Relaxed crystal structures

B2O3 (P21/m), relaxed in r2SCAN:
{"group": "P2_1/m", "cell": {"a": 6.601, "b": 7.511, "c": 6.648, "beta": 120.43}, "sites": [["B", "2e", 0.4134, 0.25, 0.2379], ["B", "2e", 0.8102, 0.25, 0.5871], ["B", "4f", 0.7709, 0.5789, 0.1687], ["B", "4f", 0.3982, 0.5799, 0.2102], ["B", "4f", 0.8209, 0.591, 0.5896], ["O", "2e", 0.0564, 0.25, 0.348], ["O", "2e", 0.29, 0.25, 0.9675], ["O", "2e", 0.6766, 0.25, 0.7218], ["O", "2e", 0.6542, 0.25, 0.351], ["O", "4f", 0.0379, 0.5824, 0.334], ["O", "4f", 0.2974, 0.5664, 0.9738], ["O", "4f", 0.6684, 0.5822, 0.6969], ["O", "4f", 0.6634, 0.5818, 0.3259]]}
